Relaxed structures: Fm-3m NbN(100) on P63/mcm Y5Si3(10-10)

12 cells of NbN(100) on 2 of Y5Si3(10-10), with [010] along [1-210]; the film is strained by −3.5% and −4.2% in the plane and +1.6% along its normal. The learned potential PET-MAD placed the film on the substrate, for up to three pairs of terminations. DFT then relaxed up to 6 Å on each side of the interface, with the rest of the substrate held and the rest of the film rigid, and the same atoms of each slab alone.

The interface (72 N, 72 Nb, 24 Si and 40 Y atoms), relaxed in r2SCAN+rVV10:
208
Lattice="0 8.4368 0 -12.7556 0 0 0 0 40.32" pbc="T T F"
Y -11.173 2.402 6.858
Y -4.795 2.402 6.858
Y -7.967 6.036 6.86
Y -1.589 6.036 6.86
Si -7.977 3.218 7.05
Si -1.599 3.218 7.05
Si -11.164 5.213 7.055
Si -4.786 5.213 7.055
Y -7.974 1.034 8.693
Y -1.597 1.034 8.693
Y -11.163 7.401 8.695
Y -4.786 7.401 8.695
Y -9.565 4.219 9.389
Y -6.377 4.215 9.391
Y -3.187 4.219 9.389
Y 0.001 4.215 9.391
Si -11.155 1.646 9.678
Si -4.778 1.646 9.678
Si -7.971 6.79 9.681
Si -1.593 6.79 9.681
Si -7.972 2.544 11.352
Si -1.594 2.544 11.352
Si -11.162 5.892 11.353
Si -4.784 5.892 11.353
Y -9.567 0 11.771
Y -6.378 0 11.771
Y -3.189 0 11.771
Y 0 0 11.771
Y -11.161 3.192 12.428
Y -4.783 3.192 12.428
Y -7.972 5.245 12.428
Y -1.594 5.245 12.428
Si -11.161 0.895 14.206
Si -4.783 0.895 14.206
Y -7.972 2.165 14.206
Y -1.594 2.165 14.206
Y -11.161 6.272 14.206
Y -4.783 6.272 14.206
Si -7.972 7.542 14.206
Si -1.594 7.542 14.206
Y -4.771 3.167 16.046
Y -7.979 5.27 16.045
Y -11.118 3.168 16.062
Y -1.63 5.269 16.065
Y -0.002 0.003 16.522
Y -3.184 0.02 16.592
Y -9.574 8.41 16.595
Y -6.378 0.005 16.856
Si -1.636 2.6 17.036
Si -11.127 5.837 17.036
Si -8.024 2.584 17.074
Si -4.738 5.853 17.075
Si -11.212 1.612 18.661
Si -4.737 1.581 18.693
Si -1.548 6.82 18.668
Si -8.011 6.858 18.689
Y -12.751 4.206 19.074
Y -6.381 4.217 19.07
Y -3.246 3.915 19.337
Y -9.508 4.534 19.336
Y -1.371 1.069 19.512
Y -11.402 7.366 19.513
Y -8.447 1.156 19.66
Y -4.319 7.283 19.659
N -7.578 3.115 21.007
N -5.201 5.333 21.013
N -3.261 3.214 21.658
N -9.512 5.236 21.654
N -9.467 1.026 21.844
N -1.14 1.05 21.787
N -11.628 3.193 21.825
N -1.149 5.255 21.836
N -11.635 7.396 21.789
N -3.309 7.422 21.846
Nb -5.383 3.217 21.909
Nb -7.39 5.228 21.908
N -5.346 0.999 22.028
Nb -11.656 1.146 21.967
Nb -1.12 3.195 21.978
Nb -11.652 5.25 21.979
Nb -1.119 7.301 21.969
N -7.431 7.449 22.025
Nb -3.326 1.153 22.193
Nb -9.419 3.171 22.24
Nb -3.361 5.276 22.241
Nb -9.45 7.296 22.198
Nb -7.354 1.268 22.377
Nb -5.423 7.181 22.374
Nb -1.051 1.149 24.046
Nb -11.726 7.3 24.047
Nb -11.805 3.209 24.115
Nb -0.97 5.24 24.113
N -11.71 1.035 24.182
Nb -9.627 1.074 24.167
Nb -3.2 3.191 24.178
Nb -9.578 5.26 24.182
Nb -3.149 7.375 24.167
N -1.066 7.414 24.185
Nb -5.319 1.168 24.262
Nb -7.458 7.283 24.263
N -3.178 1.05 24.387
N -9.62 3.159 24.449
Nb -7.41 3.239 24.375
Nb -5.367 5.213 24.377
N -3.156 5.291 24.45
N -9.599 7.401 24.391
N -7.469 1.03 24.544
N -5.307 7.421 24.542
N -1.108 3.202 24.746
N -11.67 5.247 24.747
N -5.274 3.163 24.847
N -7.503 5.288 24.846
N -1.023 1.014 26.238
N -11.753 7.436 26.241
N -9.688 1.052 26.3
N -3.088 7.399 26.299
N -11.711 3.171 26.697
N -7.47 3.151 26.741
N -3.189 3.174 26.737
N -9.587 5.277 26.733
N -5.307 5.3 26.74
N -1.066 5.279 26.705
N -5.329 1.054 26.806
N -7.446 7.397 26.805
Nb -7.631 1.044 26.933
Nb -3.076 0.999 26.944
Nb -1.064 3.069 26.922
Nb -11.711 5.379 26.923
Nb -5.145 7.407 26.934
Nb -9.699 7.452 26.943
Nb -11.755 1.014 26.961
Nb -9.624 3.079 26.972
Nb -5.288 3.157 26.981
Nb -7.488 5.295 26.98
Nb -3.154 5.373 26.972
Nb -1.022 7.437 26.961
N -11.703 1.06 29.108
Nb -9.577 1.061 29.107
N -7.452 1.06 29.108
Nb -5.325 1.061 29.107
N -3.2 1.06 29.108
Nb -1.073 1.061 29.107
Nb -11.703 3.17 29.107
N -9.578 3.169 29.108
Nb -7.451 3.17 29.107
N -5.326 3.169 29.108
Nb -3.199 3.17 29.107
N -1.074 3.169 29.108
N -11.703 5.279 29.108
Nb -9.577 5.28 29.107
N -7.452 5.279 29.108
Nb -5.325 5.28 29.107
N -3.2 5.279 29.108
Nb -1.073 5.28 29.107
Nb -11.703 7.389 29.107
N -9.578 7.388 29.108
Nb -7.451 7.389 29.107
N -5.326 7.388 29.108
Nb -3.199 7.389 29.107
N -1.074 7.388 29.108
N -9.574 1.059 31.296
N -5.322 1.059 31.296
N -1.07 1.059 31.296
N -11.7 3.168 31.296
N -7.448 3.168 31.296
N -3.196 3.168 31.296
N -9.574 5.278 31.296
N -5.322 5.278 31.296
N -1.07 5.278 31.296
N -11.7 7.387 31.296
N -7.448 7.387 31.296
N -3.196 7.387 31.296
Nb -11.699 1.061 31.55
Nb -7.447 1.061 31.55
Nb -3.195 1.061 31.55
Nb -9.573 3.17 31.55
Nb -5.321 3.17 31.55
Nb -1.069 3.17 31.55
Nb -11.699 5.279 31.55
Nb -7.447 5.279 31.55
Nb -3.195 5.279 31.55
Nb -9.573 7.388 31.55
Nb -5.321 7.388 31.55
Nb -1.069 7.388 31.55
Nb -9.565 1.057 33.482
Nb -5.313 1.057 33.482
Nb -1.061 1.057 33.482
Nb -11.691 3.166 33.482
Nb -7.439 3.166 33.482
Nb -3.187 3.166 33.482
Nb -9.565 5.275 33.482
Nb -5.313 5.275 33.482
Nb -1.061 5.275 33.482
Nb -11.691 7.384 33.482
Nb -7.439 7.384 33.482
Nb -3.187 7.384 33.482
N -11.691 1.058 33.802
N -7.439 1.058 33.802
N -3.188 1.058 33.802
N -9.565 3.167 33.802
N -5.313 3.167 33.802
N -1.062 3.167 33.802
N -11.691 5.276 33.802
N -7.439 5.276 33.802
N -3.188 5.276 33.802
N -9.565 7.385 33.802
N -5.313 7.385 33.802
N -1.062 7.385 33.802

The strained slab of Fm-3m NbN(100) alone (72 N and 72 Nb atoms), relaxed in r2SCAN+rVV10:
144
Lattice="0 8.4368 0 -12.7556 0 0 0 0 25.6" pbc="T T F"
N -9.579 1.064 6.832
N -5.328 1.064 6.833
N -1.076 1.064 6.832
N -11.705 3.173 6.833
N -7.453 3.173 6.832
N -3.201 3.173 6.833
N -9.579 5.282 6.833
N -5.327 5.282 6.832
N -1.076 5.282 6.832
N -11.705 7.392 6.833
N -7.453 7.392 6.832
N -3.201 7.392 6.833
Nb -11.703 1.064 7.247
Nb -7.451 1.064 7.247
Nb -3.199 1.064 7.247
Nb -9.581 3.173 7.247
Nb -5.329 3.173 7.247
Nb -1.077 3.173 7.247
Nb -11.703 5.282 7.247
Nb -7.451 5.282 7.247
Nb -3.199 5.282 7.247
Nb -9.581 7.392 7.247
Nb -5.329 7.392 7.247
Nb -1.077 7.392 7.247
Nb -9.58 1.064 9.191
Nb -5.328 1.064 9.191
Nb -1.076 1.064 9.191
Nb -11.705 3.173 9.191
Nb -7.453 3.173 9.191
Nb -3.201 3.173 9.191
Nb -9.58 5.282 9.191
Nb -5.328 5.282 9.191
Nb -1.076 5.282 9.191
Nb -11.705 7.391 9.191
Nb -7.453 7.391 9.191
Nb -3.201 7.391 9.191
N -11.706 1.064 9.446
N -7.454 1.064 9.446
N -3.202 1.064 9.446
N -9.578 3.173 9.446
N -5.327 3.173 9.446
N -1.075 3.173 9.446
N -11.706 5.282 9.446
N -7.454 5.282 9.446
N -3.202 5.282 9.446
N -9.578 7.391 9.446
N -5.327 7.391 9.446
N -1.075 7.391 9.446
N -9.579 1.064 11.471
N -5.328 1.064 11.472
N -1.076 1.064 11.471
N -11.705 3.173 11.472
N -7.453 3.173 11.472
N -3.201 3.173 11.472
N -9.579 5.282 11.472
N -5.328 5.282 11.471
N -1.076 5.282 11.472
N -11.705 7.391 11.472
N -7.453 7.391 11.472
N -3.201 7.391 11.472
Nb -11.706 1.064 11.808
Nb -7.454 1.064 11.808
Nb -3.202 1.064 11.808
Nb -9.578 3.173 11.808
Nb -5.327 3.173 11.808
Nb -1.075 3.173 11.808
Nb -11.706 5.282 11.808
Nb -7.454 5.282 11.808
Nb -3.202 5.282 11.808
Nb -9.578 7.392 11.808
Nb -5.327 7.391 11.808
Nb -1.075 7.392 11.808
N -11.706 1.062 13.913
Nb -9.579 1.063 13.911
N -7.454 1.062 13.913
Nb -5.327 1.063 13.911
N -3.202 1.062 13.913
Nb -1.075 1.063 13.911
Nb -11.705 3.173 13.911
N -9.58 3.172 13.913
Nb -7.453 3.173 13.911
N -5.328 3.172 13.913
Nb -3.201 3.173 13.911
N -1.076 3.172 13.913
N -11.706 5.281 13.913
Nb -9.579 5.282 13.911
N -7.454 5.281 13.913
Nb -5.327 5.282 13.911
N -3.202 5.281 13.913
Nb -1.075 5.282 13.911
Nb -11.705 7.391 13.911
N -9.58 7.39 13.913
Nb -7.453 7.391 13.911
N -5.328 7.39 13.913
Nb -3.201 7.391 13.911
N -1.076 7.39 13.913
N -9.576 1.061 16.1
N -5.324 1.061 16.1
N -1.073 1.061 16.1
N -11.702 3.171 16.1
N -7.45 3.171 16.1
N -3.199 3.171 16.1
N -9.576 5.28 16.1
N -5.324 5.28 16.1
N -1.073 5.28 16.1
N -11.702 7.389 16.1
N -7.45 7.389 16.1
N -3.199 7.389 16.1
Nb -11.701 1.063 16.355
Nb -7.45 1.063 16.355
Nb -3.198 1.063 16.355
Nb -9.576 3.172 16.355
Nb -5.324 3.172 16.355
Nb -1.072 3.172 16.355
Nb -11.701 5.282 16.355
Nb -7.45 5.282 16.355
Nb -3.198 5.282 16.355
Nb -9.576 7.391 16.355
Nb -5.324 7.391 16.355
Nb -1.072 7.391 16.355
Nb -9.567 1.059 18.287
Nb -5.316 1.059 18.287
Nb -1.064 1.059 18.287
Nb -11.693 3.168 18.287
Nb -7.442 3.168 18.287
Nb -3.19 3.168 18.287
Nb -9.567 5.277 18.287
Nb -5.316 5.277 18.287
Nb -1.064 5.277 18.287
Nb -11.693 7.386 18.287
Nb -7.442 7.386 18.287
Nb -3.19 7.386 18.287
N -11.694 1.06 18.607
N -7.442 1.06 18.607
N -3.19 1.06 18.607
N -9.568 3.169 18.607
N -5.316 3.169 18.607
N -1.064 3.169 18.607
N -11.694 5.278 18.607
N -7.442 5.278 18.607
N -3.19 5.278 18.607
N -9.568 7.388 18.607
N -5.316 7.388 18.607
N -1.064 7.388 18.607

The interface (72 N, 72 Nb, 24 Si and 40 Y atoms), relaxed in r2SCAN+rVV10:
208
Lattice="0 8.4368 0 -12.7556 0 0 0 0 40.32" pbc="T T F"
Si -7.964 2.404 6.859
Si -1.586 2.404 6.859
Si -11.147 6.027 6.861
Si -4.77 6.027 6.861
Y -9.567 0.005 7.269
Y -3.19 0.005 7.269
Y -6.379 8.428 7.269
Y -0.001 8.428 7.269
Y -11.176 3.236 7.699
Y -4.799 3.236 7.699
Y -7.991 5.195 7.698
Y -1.613 5.195 7.698
Si -11.165 0.955 9.626
Si -4.787 0.955 9.626
Si -7.978 7.477 9.626
Si -1.6 7.477 9.626
Y -7.975 2.166 9.659
Y -1.597 2.166 9.659
Y -11.162 6.266 9.659
Y -4.785 6.266 9.659
Y -11.165 3.198 11.413
Y -4.788 3.198 11.413
Y -7.971 5.238 11.412
Y -1.594 5.238 11.412
Y -9.567 0 12.068
Y -6.378 0 12.068
Y -3.189 0 12.068
Y 0 0 12.068
Si -7.972 2.557 12.511
Si -1.594 2.557 12.511
Si -11.161 5.88 12.511
Si -4.783 5.88 12.511
Si -11.161 1.662 14.06
Si -4.783 1.662 14.06
Si -7.972 6.775 14.06
Si -1.594 6.775 14.06
Y -9.567 4.218 14.503
Y -6.378 4.218 14.503
Y -3.189 4.218 14.503
Y 0 4.218 14.503
Y -1.595 1.054 15.118
Y -7.973 1.021 15.192
Y -11.18 7.401 15.187
Y -4.763 7.401 15.188
Y -11.216 2.05 16.887
Y -4.733 2.05 16.886
Si -7.968 3.25 16.942
Si -1.591 3.331 16.948
Si -11.116 5.157 16.948
Si -4.833 5.158 16.949
Y -7.97 6.3 16.871
Y -1.591 6.419 16.921
Y -1.595 1.021 18.692
Y -7.975 0.996 19.044
Y -10.832 7.359 19.095
Y -5.121 7.36 19.1
Y -12.712 4.422 19.339
Y -3.226 4.419 19.324
Y -9.601 3.955 19.381
Y -6.341 3.954 19.393
Si -7.975 6.594 19.495
Si -11.499 1.76 19.636
Si -4.443 1.762 19.634
Si -1.584 6.726 19.686
N -1.604 7.449 21.323
N -7.975 1.018 21.421
N -12.291 5.152 21.747
N -3.668 5.162 21.724
N -5.729 7.385 21.746
N -5.93 3.257 21.849
N -10.219 7.384 21.759
Nb -10.151 1.047 21.915
Nb -5.798 1.047 21.91
N -10.018 3.253 21.851
Nb -7.972 7.404 21.963
N -12.28 0.953 22.135
N -3.672 0.958 22.129
Nb -12.099 3.033 22.137
Nb -7.973 2.998 22.052
Nb -3.851 3.04 22.136
N -7.976 5.237 22.097
Nb -1.603 5.286 22.132
Nb -10.236 5.367 22.097
Nb -5.715 5.373 22.119
Nb -12.367 7.28 22.214
Nb -3.593 7.284 22.221
Nb -1.6 0.86 22.349
N -1.597 3.051 22.259
Nb -7.976 1.033 24.131
Nb -10.104 3.082 24.089
Nb -5.849 3.077 24.091
Nb -7.981 5.318 24.128
Nb -10.031 7.397 24.098
Nb -5.923 7.402 24.113
Nb -12.177 5.231 24.152
Nb -3.767 5.23 24.153
Nb -12.135 1.01 24.267
Nb -3.816 1.011 24.267
Nb -1.597 3.16 24.311
Nb -1.597 7.28 24.34
N -7.977 3.202 24.35
N -1.597 1.008 24.52
N -12.232 3.116 24.502
N -3.718 3.116 24.494
N -10.045 5.225 24.497
N -5.909 5.221 24.464
N -1.594 5.213 24.463
N -12.167 7.35 24.463
N -3.783 7.351 24.459
N -10.074 1.028 24.709
N -5.878 1.031 24.717
N -7.98 7.341 24.689
N -7.974 1.075 26.245
N -12.273 5.251 26.298
N -3.688 5.251 26.292
N -5.855 3.154 26.643
N -5.84 7.346 26.646
N -1.601 7.362 26.586
N -12.195 1.027 26.736
N -3.754 1.027 26.726
N -1.601 3.108 26.652
N -10.095 3.152 26.659
N -10.109 7.348 26.677
Nb -10.005 1.026 26.896
Nb -5.939 1.025 26.893
Nb -1.599 1.014 26.948
Nb -7.97 3.054 26.921
Nb -12.22 3.221 26.924
Nb -3.737 3.221 26.926
Nb -1.603 5.236 26.908
Nb -10.212 5.252 26.91
N -7.977 5.258 26.882
Nb -5.745 5.253 26.913
Nb -12.237 7.277 26.928
Nb -3.72 7.277 26.93
Nb -7.969 7.474 26.892
Nb -12.228 1.032 29.053
N -10.102 1.031 29.055
Nb -7.976 1.032 29.053
N -5.851 1.031 29.055
Nb -3.724 1.032 29.053
N -1.599 1.031 29.055
N -12.228 3.14 29.055
Nb -10.102 3.142 29.053
N -7.976 3.14 29.055
Nb -5.85 3.142 29.053
N -3.725 3.14 29.055
Nb -1.598 3.142 29.053
N -10.102 5.25 29.055
N -5.851 5.25 29.055
N -1.599 5.25 29.055
Nb -12.228 5.251 29.053
Nb -7.976 5.251 29.053
Nb -3.724 5.251 29.053
N -12.228 7.359 29.055
Nb -10.102 7.36 29.053
N -7.976 7.359 29.055
Nb -5.85 7.36 29.053
N -3.725 7.359 29.055
Nb -1.598 7.36 29.053
N -12.225 1.03 31.242
N -7.973 1.03 31.242
N -3.721 1.03 31.242
N -10.099 3.14 31.242
N -5.847 3.14 31.242
N -1.595 3.14 31.242
N -12.225 5.249 31.242
N -7.973 5.249 31.242
N -3.721 5.249 31.242
N -10.099 7.358 31.242
N -5.847 7.358 31.242
N -1.595 7.358 31.242
Nb -10.098 1.032 31.496
Nb -5.846 1.032 31.496
Nb -1.594 1.032 31.496
Nb -12.224 3.141 31.496
Nb -7.972 3.141 31.496
Nb -3.72 3.141 31.496
Nb -10.098 5.25 31.496
Nb -5.846 5.25 31.496
Nb -1.594 5.25 31.496
Nb -12.224 7.36 31.496
Nb -7.972 7.36 31.496
Nb -3.72 7.36 31.496
Nb -12.216 1.028 33.429
Nb -7.964 1.028 33.429
Nb -3.712 1.028 33.429
Nb -10.09 3.137 33.429
Nb -5.838 3.137 33.429
Nb -1.586 3.137 33.429
Nb -12.216 5.246 33.429
Nb -7.964 5.246 33.429
Nb -3.712 5.246 33.429
Nb -10.09 7.355 33.429
Nb -5.838 7.355 33.429
Nb -1.586 7.355 33.429
N -10.09 1.029 33.748
N -5.838 1.029 33.748
N -1.587 1.029 33.748
N -12.216 3.138 33.748
N -7.964 3.138 33.748
N -3.712 3.138 33.748
N -10.09 5.247 33.748
N -5.838 5.247 33.748
N -1.587 5.247 33.748
N -12.216 7.356 33.748
N -7.964 7.356 33.748
N -3.712 7.356 33.748

The interface (72 N, 72 Nb, 24 Si and 40 Y atoms), relaxed in r2SCAN+rVV10:
208
Lattice="0 8.4368 0 -12.7556 0 0 0 0 40.32" pbc="T T F"
Y -7.973 1.085 6.792
Y -1.595 1.085 6.792
Y -11.158 7.353 6.79
Y -4.78 7.353 6.79
Y -12.753 4.222 7.366
Y -9.56 4.218 7.359
Y -6.375 4.222 7.366
Y -3.182 4.218 7.359
Si -11.155 1.629 7.635
Si -4.778 1.629 7.635
Si -7.974 6.803 7.641
Si -1.596 6.803 7.641
Si -7.971 2.568 9.293
Si -1.594 2.568 9.293
Si -11.155 5.871 9.294
Si -4.777 5.871 9.294
Y -12.753 -0.001 9.733
Y -9.564 0.003 9.735
Y -6.375 -0.001 9.733
Y -3.186 0.003 9.735
Y -11.162 3.181 10.39
Y -4.784 3.181 10.39
Y -7.974 5.257 10.391
Y -1.596 5.257 10.391
Si -11.161 0.895 12.163
Si -4.783 0.895 12.163
Y -7.972 2.165 12.163
Y -1.594 2.165 12.163
Y -11.161 6.272 12.163
Y -4.783 6.272 12.163
Si -7.972 7.542 12.163
Si -1.594 7.542 12.163
Y -11.161 3.192 13.942
Y -4.783 3.192 13.942
Y -7.972 5.245 13.942
Y -1.594 5.245 13.942
Y -9.567 0 14.599
Y -6.378 0 14.599
Y -3.189 0 14.599
Y 0 0 14.599
Si -8 2.541 15.046
Si -1.631 2.533 15.017
Si -11.099 5.888 15.04
Si -4.763 5.921 15.019
Si -4.785 1.603 16.64
Si -1.588 6.755 16.648
Si -11.168 1.65 16.677
Si -7.996 6.868 16.662
Y -6.369 4.269 16.815
Y -12.754 4.214 16.88
Y -3.209 4.293 16.956
Y -9.554 4.148 17.059
Y -1.656 0.922 17.688
Y -11.088 7.434 17.699
Y -7.885 1.138 17.754
Y -4.793 7.408 17.756
Si -1.715 3.237 19.131
Si -11.107 5.118 19.291
Si -5.3 5.096 19.39
Y -4.496 2.321 19.482
Si -7.234 3.553 19.504
Y -8.161 6.286 19.484
Y -11.821 2.297 19.575
Y -1.031 6.04 19.574
N -10.447 0.411 21.566
N -6.195 0.367 21.69
N -12.664 6.699 21.701
N -8.325 2.381 21.836
N -4.049 2.507 21.79
Nb -1.854 2.581 21.815
N -1.847 4.696 21.829
N -8.249 6.611 21.787
N -4.008 6.753 21.8
Nb -8.387 0.343 21.938
N -12.475 2.486 21.88
Nb -4.103 4.663 21.893
Nb -12.48 0.273 22.019
Nb -4.022 0.346 22.028
N -1.875 0.427 21.984
N -10.297 4.564 21.973
Nb -10.468 6.711 21.962
Nb -6.06 6.755 21.996
Nb -6.286 2.435 22.051
Nb -8.259 4.445 22.13
Nb -12.338 4.677 22.068
Nb -10.315 2.43 22.214
N -6.172 4.591 22.189
Nb -2.03 6.765 22.241
Nb -10.398 0.373 24.049
Nb -6.081 0.397 24.025
Nb -3.926 2.581 23.981
Nb -8.29 6.676 24.046
N -8.233 0.354 24.117
Nb -1.936 0.518 24.142
Nb -12.665 2.499 24.06
Nb -1.933 4.528 24.053
Nb -12.501 6.715 24.086
Nb -8.237 2.499 24.152
Nb -10.417 4.59 24.178
Nb -5.936 4.615 24.222
Nb -3.982 6.634 24.159
N -10.379 6.7 24.219
N -6.14 6.71 24.214
N -12.563 0.414 24.291
N -6.052 2.515 24.342
N -4.013 0.423 24.393
N -10.474 2.483 24.358
N -12.584 4.586 24.388
N -8.185 4.601 24.355
N -1.844 6.732 24.411
N -1.919 2.529 24.771
N -3.913 4.577 24.81
N -10.328 0.366 26.208
N -6.213 0.377 26.183
N -12.399 6.736 26.205
N -8.274 6.728 26.219
N -8.266 2.495 26.407
N -10.35 4.594 26.494
N -6.14 4.612 26.648
N -1.877 0.396 26.73
N -12.47 2.498 26.652
N -1.837 4.633 26.719
N -3.984 6.74 26.662
Nb -4.179 0.383 26.844
N -4.019 2.494 26.753
Nb -1.694 6.74 26.843
Nb -12.384 0.325 26.865
Nb -8.271 0.361 26.876
Nb -10.346 2.412 26.875
Nb -6.183 2.408 26.866
Nb -1.828 2.506 26.884
Nb -4.004 4.64 26.892
Nb -12.446 4.704 26.862
Nb -8.266 4.66 26.882
Nb -10.33 6.753 26.876
Nb -6.228 6.792 26.874
N -12.499 0.39 29.019
Nb -10.372 0.391 29.017
N -8.247 0.39 29.019
Nb -6.12 0.391 29.017
N -3.995 0.39 29.019
Nb -1.869 0.391 29.017
Nb -12.498 2.5 29.017
N -10.373 2.499 29.019
Nb -8.246 2.5 29.017
N -6.121 2.499 29.019
Nb -3.994 2.5 29.017
N -1.869 2.499 29.019
N -12.499 4.608 29.019
Nb -10.372 4.609 29.017
N -8.247 4.608 29.019
Nb -6.12 4.609 29.017
N -3.995 4.608 29.019
Nb -1.869 4.609 29.017
Nb -12.498 6.718 29.017
N -10.373 6.717 29.019
Nb -8.246 6.718 29.017
N -6.121 6.717 29.019
Nb -3.994 6.718 29.017
N -1.869 6.717 29.019
N -10.37 0.389 31.206
N -6.118 0.389 31.206
N -1.866 0.389 31.206
N -12.495 2.498 31.206
N -8.244 2.498 31.206
N -3.992 2.498 31.206
N -10.37 4.607 31.206
N -6.118 4.607 31.206
N -1.866 4.607 31.206
N -12.495 6.716 31.206
N -8.244 6.716 31.206
N -3.992 6.716 31.206
Nb -12.495 0.391 31.461
Nb -8.243 0.391 31.461
Nb -3.991 0.391 31.461
Nb -10.369 2.5 31.461
Nb -6.117 2.5 31.461
Nb -1.865 2.5 31.461
Nb -12.495 4.609 31.461
Nb -8.243 4.609 31.461
Nb -3.991 4.609 31.461
Nb -10.369 6.718 31.461
Nb -6.117 6.718 31.461
Nb -1.865 6.718 31.461
Nb -10.361 0.386 33.393
Nb -6.109 0.386 33.393
Nb -1.857 0.386 33.393
Nb -12.486 2.495 33.393
Nb -8.235 2.495 33.393
Nb -3.983 2.495 33.393
Nb -10.361 4.605 33.393
Nb -6.109 4.605 33.393
Nb -1.857 4.605 33.393
Nb -12.486 6.714 33.393
Nb -8.235 6.714 33.393
Nb -3.983 6.714 33.393
N -12.487 0.387 33.713
N -8.235 0.387 33.713
N -3.983 0.387 33.713
N -10.361 2.497 33.713
N -6.109 2.497 33.713
N -1.857 2.497 33.713
N -12.487 4.606 33.713
N -8.235 4.606 33.713
N -3.983 4.606 33.713
N -10.361 6.715 33.713
N -6.109 6.715 33.713
N -1.857 6.715 33.713
